Relaxed structures: I4/mcm Ta2Si(112) on Fm-3m Au(111)

1 cell of Ta2Si(112) on 6 of Au(111), with [11-1] along [1-21]; the film is strained by +0.2% and +0.1% in the plane and +0.0% along its normal. The learned potential PET-MAD placed the film on the substrate, for up to three pairs of terminations. DFT then relaxed up to 6 Å on each side of the interface, with the rest of the substrate held and the rest of the film rigid, and the same atoms of each slab alone.

The interface (30 Au, 12 Si and 24 Ta atoms), relaxed in r2SCAN+rVV10:
66
Lattice="0 5.0357 0 -8.722 0 0 0 0 38.4" pbc="T T F"
Au -8.721 1.676 7.648
Au -5.813 1.676 7.648
Au -2.906 1.676 7.648
Au -7.267 4.194 7.648
Au -4.359 4.194 7.648
Au -1.452 4.194 7.648
Au -7.268 2.514 10.076
Au -4.361 2.514 10.076
Au -1.453 2.514 10.076
Au -5.814 5.032 10.076
Au -2.907 5.032 10.076
Au 0 5.032 10.076
Au -7.268 0.839 12.447
Au -4.361 0.839 12.447
Au -1.454 0.839 12.447
Au -5.815 3.357 12.447
Au -2.907 3.357 12.447
Au 0 3.357 12.447
Au -8.72 1.707 14.796
Au -5.801 1.702 14.808
Au -2.917 1.702 14.808
Au -7.288 4.221 14.795
Au -1.429 4.221 14.794
Au -4.359 4.175 14.883
Au -5.895 0.029 17.128
Au -2.818 0.028 17.128
Au -7.287 2.616 17.193
Au -1.425 2.614 17.191
Au -8.717 0.171 17.283
Au -4.356 2.406 17.472
Ta -4.356 4.988 19.33
Si -2.132 3.594 19.447
Si -6.58 3.595 19.451
Ta -7.3 1.069 19.626
Ta -1.411 1.069 19.625
Ta -4.356 2.432 20.378
Ta -8.717 3.671 20.984
Si -6.562 2.382 21.774
Si -2.15 2.382 21.773
Ta -5.791 4.873 21.805
Ta -2.92 4.873 21.8
Ta -8.716 1.072 22.479
Ta -4.358 2.401 23.264
Si -6.542 1.127 23.971
Si -2.171 1.133 23.96
Ta -7.293 3.647 23.968
Ta -1.42 3.655 23.969
Ta -4.332 4.838 24.695
Ta -0.018 1.172 25.44
Ta -5.739 2.407 26.135
Ta -2.981 2.39 26.132
Si -6.538 4.921 26.14
Si -2.175 4.906 26.147
Ta -8.714 3.616 26.822
Ta -4.356 5.005 27.605
Ta -7.295 1.168 28.311
Ta -1.42 1.161 28.313
Si -6.521 3.648 28.291
Si -2.193 3.642 28.288
Ta -4.356 2.391 29.132
Ta -8.719 3.72 29.707
Ta -5.765 0.062 30.3
Ta -2.94 0.054 30.301
Si -6.508 2.538 30.675
Si -2.207 2.533 30.679
Ta -8.72 1.175 30.802

The strained slab of I4/mcm Ta2Si(112) alone (12 Si and 24 Ta atoms), relaxed in r2SCAN+rVV10:
36
Lattice="0 5.0357 0 -8.722 0 0 0 0 25.6" pbc="T T F"
Ta -4.354 4.995 7.085
Si -6.557 3.637 7.159
Si -2.149 3.635 7.155
Ta -7.304 1.071 7.53
Ta -1.402 1.069 7.528
Ta -4.353 2.456 8.092
Ta -8.715 3.732 8.673
Si -6.55 2.483 9.543
Si -2.156 2.484 9.541
Ta -5.794 4.975 9.522
Ta -2.91 4.977 9.517
Ta -8.713 1.138 10.238
Ta -4.355 2.48 11.022
Si -6.535 1.203 11.718
Si -2.173 1.208 11.707
Ta -7.299 3.724 11.722
Ta -1.41 3.729 11.724
Ta -4.33 4.925 12.436
Ta -0.016 1.259 13.181
Ta -5.737 2.494 13.875
Ta -2.979 2.478 13.872
Si -6.536 5.008 13.881
Si -2.173 4.993 13.888
Ta -8.712 3.704 14.563
Ta -4.354 0.057 15.345
Si -6.519 3.736 16.032
Si -2.191 3.729 16.029
Ta -1.419 1.248 16.054
Ta -7.293 1.255 16.052
Ta -4.355 2.478 16.873
Ta -8.717 3.808 17.448
Ta -5.764 0.149 18.041
Ta -2.938 0.141 18.042
Si -6.507 2.626 18.416
Si -2.205 2.621 18.42
Ta -8.718 1.263 18.543

The interface (30 Au, 12 Si and 24 Ta atoms), relaxed in r2SCAN+rVV10:
66
Lattice="0 5.0357 0 -8.722 0 0 0 0 38.4" pbc="T T F"
Au -8.721 1.676 7.517
Au -5.813 1.676 7.517
Au -2.906 1.676 7.517
Au -7.267 4.194 7.517
Au -4.359 4.194 7.517
Au -1.452 4.194 7.517
Au -7.268 2.514 9.945
Au -4.361 2.514 9.945
Au -1.453 2.514 9.945
Au -5.814 5.032 9.945
Au -2.907 5.032 9.945
Au 0 5.032 9.945
Au -7.268 0.839 12.316
Au -4.361 0.839 12.316
Au -1.454 0.839 12.316
Au -5.815 3.357 12.316
Au -2.907 3.357 12.316
Au 0 3.357 12.316
Au -2.718 1.884 14.538
Au -5.743 1.504 14.707
Au -8.706 1.701 14.674
Au -4.506 3.994 14.673
Au -7.361 4.226 14.721
Au -1.42 4.274 15.359
Au -3.556 0.527 16.624
Au -7.186 2.465 16.9
Au -1.359 2.136 17.4
Au -4.334 3.026 17.507
Au -8.305 4.916 17.457
Au -5.694 0.531 18.227
Ta -2.07 4.531 18.623
Ta -6.395 2.97 19.473
Ta -3.419 1.768 20.002
Ta -0.522 1.775 20.04
Si -8.53 4.298 19.974
Si -4.236 4.314 19.995
Ta -6.418 0.564 20.874
Ta -2.01 4.186 21.445
Si -8.604 0.47 22.23
Si -4.16 0.479 22.192
Ta -4.926 3.015 22.207
Ta -7.813 3.016 22.261
Ta -2.021 1.756 22.932
Ta -6.369 0.45 23.687
Si -8.553 1.725 24.419
Si -4.212 1.743 24.406
Ta -0.638 4.219 24.4
Ta -3.417 4.28 24.42
Ta -6.357 3.053 25.13
Ta -2.044 1.683 25.875
Ta -7.776 0.45 26.576
Ta -4.995 0.465 26.572
Si -8.576 2.967 26.57
Si -4.188 2.983 26.575
Ta -2.017 4.278 27.288
Ta -6.381 2.871 27.995
Si -8.533 4.235 28.719
Si -4.231 4.244 28.714
Ta -3.445 1.714 28.756
Ta -0.599 1.702 28.758
Ta -6.381 0.434 29.534
Ta -2.023 4.091 30.084
Ta -7.717 2.807 30.703
Ta -5.038 2.819 30.704
Si -8.591 0.28 30.977
Si -4.168 0.291 30.975

The strained slab of I4/mcm Ta2Si(112) alone (12 Si and 24 Ta atoms), relaxed in r2SCAN+rVV10:
36
Lattice="0 5.0357 0 -8.722 0 0 0 0 25.6" pbc="T T F"
Ta -1.919 4.014 6.717
Ta -6.279 2.889 7.598
Si -8.396 4.356 7.745
Si -4.162 4.36 7.747
Ta -3.34 1.842 7.936
Ta -0.498 1.836 7.942
Ta -6.28 0.494 8.682
Ta -1.921 4.208 9.365
Si -8.492 0.502 10.083
Si -4.066 0.51 10.076
Ta -7.717 3.046 10.099
Ta -4.837 3.052 10.097
Ta -1.917 1.786 10.815
Ta -6.273 0.462 11.544
Si -8.449 1.738 12.291
Si -4.109 1.757 12.278
Ta -0.534 4.233 12.272
Ta -3.314 4.293 12.292
Ta -6.254 3.066 13.002
Ta -1.94 1.696 13.747
Ta -7.672 0.463 14.448
Ta -4.892 0.479 14.444
Si -8.472 2.98 14.442
Si -4.085 2.996 14.447
Ta -1.913 4.292 15.16
Ta -6.277 2.885 15.867
Ta -3.341 1.727 16.628
Ta -0.496 1.715 16.63
Si -8.429 4.248 16.591
Si -4.127 4.257 16.586
Ta -6.278 0.447 17.406
Ta -1.92 4.104 17.956
Ta -7.614 2.82 18.575
Ta -4.935 2.832 18.576
Si -8.487 0.293 18.849
Si -4.064 0.304 18.848

The interface (30 Au, 12 Si and 24 Ta atoms), relaxed in r2SCAN+rVV10:
66
Lattice="0 5.0357 0 -8.722 0 0 0 0 38.4" pbc="T T F"
Au -8.721 1.676 7.37
Au -5.813 1.676 7.37
Au -2.906 1.676 7.37
Au -7.267 4.194 7.37
Au -4.359 4.194 7.37
Au -1.452 4.194 7.37
Au -7.268 2.514 9.798
Au -4.361 2.514 9.798
Au -1.453 2.514 9.798
Au -5.814 5.032 9.798
Au -2.907 5.032 9.798
Au 0 5.032 9.798
Au -7.268 0.839 12.169
Au -4.361 0.839 12.169
Au -1.454 0.839 12.169
Au -5.815 3.357 12.169
Au -2.907 3.357 12.169
Au 0 3.357 12.169
Au -5.847 1.698 14.517
Au -2.872 1.699 14.517
Au -7.318 4.168 14.54
Au -4.359 4.224 14.476
Au -1.4 4.166 14.538
Au -8.721 1.623 14.624
Au -5.852 0.014 16.784
Au -2.859 0.017 16.783
Au -4.358 2.555 16.829
Au -7.345 2.56 16.979
Au -1.371 2.564 16.98
Au -8.72 4.702 18.512
Si -6.555 1.006 18.917
Si -2.161 1.011 18.916
Ta -5.73 3.509 19.141
Ta -2.989 3.514 19.141
Ta -8.717 2.294 19.79
Ta -4.357 0.952 20.35
Si -6.536 2.161 21.187
Si -2.181 2.17 21.183
Ta -7.286 4.686 21.189
Ta -1.43 4.695 21.189
Ta -4.36 3.514 21.882
Ta -0.003 2.173 22.66
Ta -5.78 0.914 23.34
Ta -2.932 0.934 23.338
Si -6.539 3.432 23.353
Si -2.179 3.452 23.359
Ta -8.692 4.752 24.074
Ta -4.379 3.382 24.818
Ta -7.334 2.148 25.524
Ta -1.391 2.208 25.544
Si -6.527 4.689 25.544
Si -2.186 4.708 25.53
Ta -4.36 0.96 26.203
Ta -8.72 4.616 27.02
Si -6.569 0.896 27.709
Si -2.147 0.904 27.704
Ta -5.785 3.386 27.701
Ta -2.937 3.395 27.696
Ta -8.716 2.213 28.426
Ta -4.356 0.877 29.046
Ta -7.319 4.568 29.84
Ta -1.395 4.577 29.839
Si -2.263 2.07 30.041
Si -6.452 2.058 30.053
Ta -4.363 3.559 30.209
Ta 0 2.243 31.065

The strained slab of I4/mcm Ta2Si(112) alone (12 Si and 24 Ta atoms), relaxed in r2SCAN+rVV10:
36
Lattice="0 5.0357 0 -8.722 0 0 0 0 25.6" pbc="T T F"
Si -6.591 1.03 6.7
Si -2.119 1.043 6.704
Ta -5.715 3.541 6.988
Ta -3.007 3.551 6.997
Ta -8.713 2.333 7.635
Ta -4.356 0.95 8.088
Ta -7.287 4.65 8.938
Ta -1.42 4.658 8.938
Si -6.513 2.13 8.984
Si -2.197 2.136 8.98
Ta -4.354 3.527 9.682
Ta 0 2.156 10.437
Ta -5.783 0.909 11.136
Ta -2.926 0.929 11.132
Si -6.54 3.428 11.139
Si -2.173 3.448 11.145
Ta -8.69 4.741 11.858
Ta -4.377 3.371 12.602
Ta -7.332 2.138 13.308
Ta -1.389 2.198 13.328
Si -6.525 4.679 13.327
Si -2.184 4.697 13.314
Ta -4.358 0.949 13.987
Ta -8.718 4.606 14.804
Si -6.567 0.886 15.492
Si -2.145 0.893 15.488
Ta -5.783 3.375 15.485
Ta -2.935 3.384 15.48
Ta -8.714 2.203 16.21
Ta -4.354 0.866 16.829
Ta -7.317 4.557 17.624
Ta -1.393 4.567 17.622
Si -6.45 2.047 17.837
Si -2.261 2.059 17.825
Ta -4.361 3.549 17.993
Ta -8.72 2.232 18.849
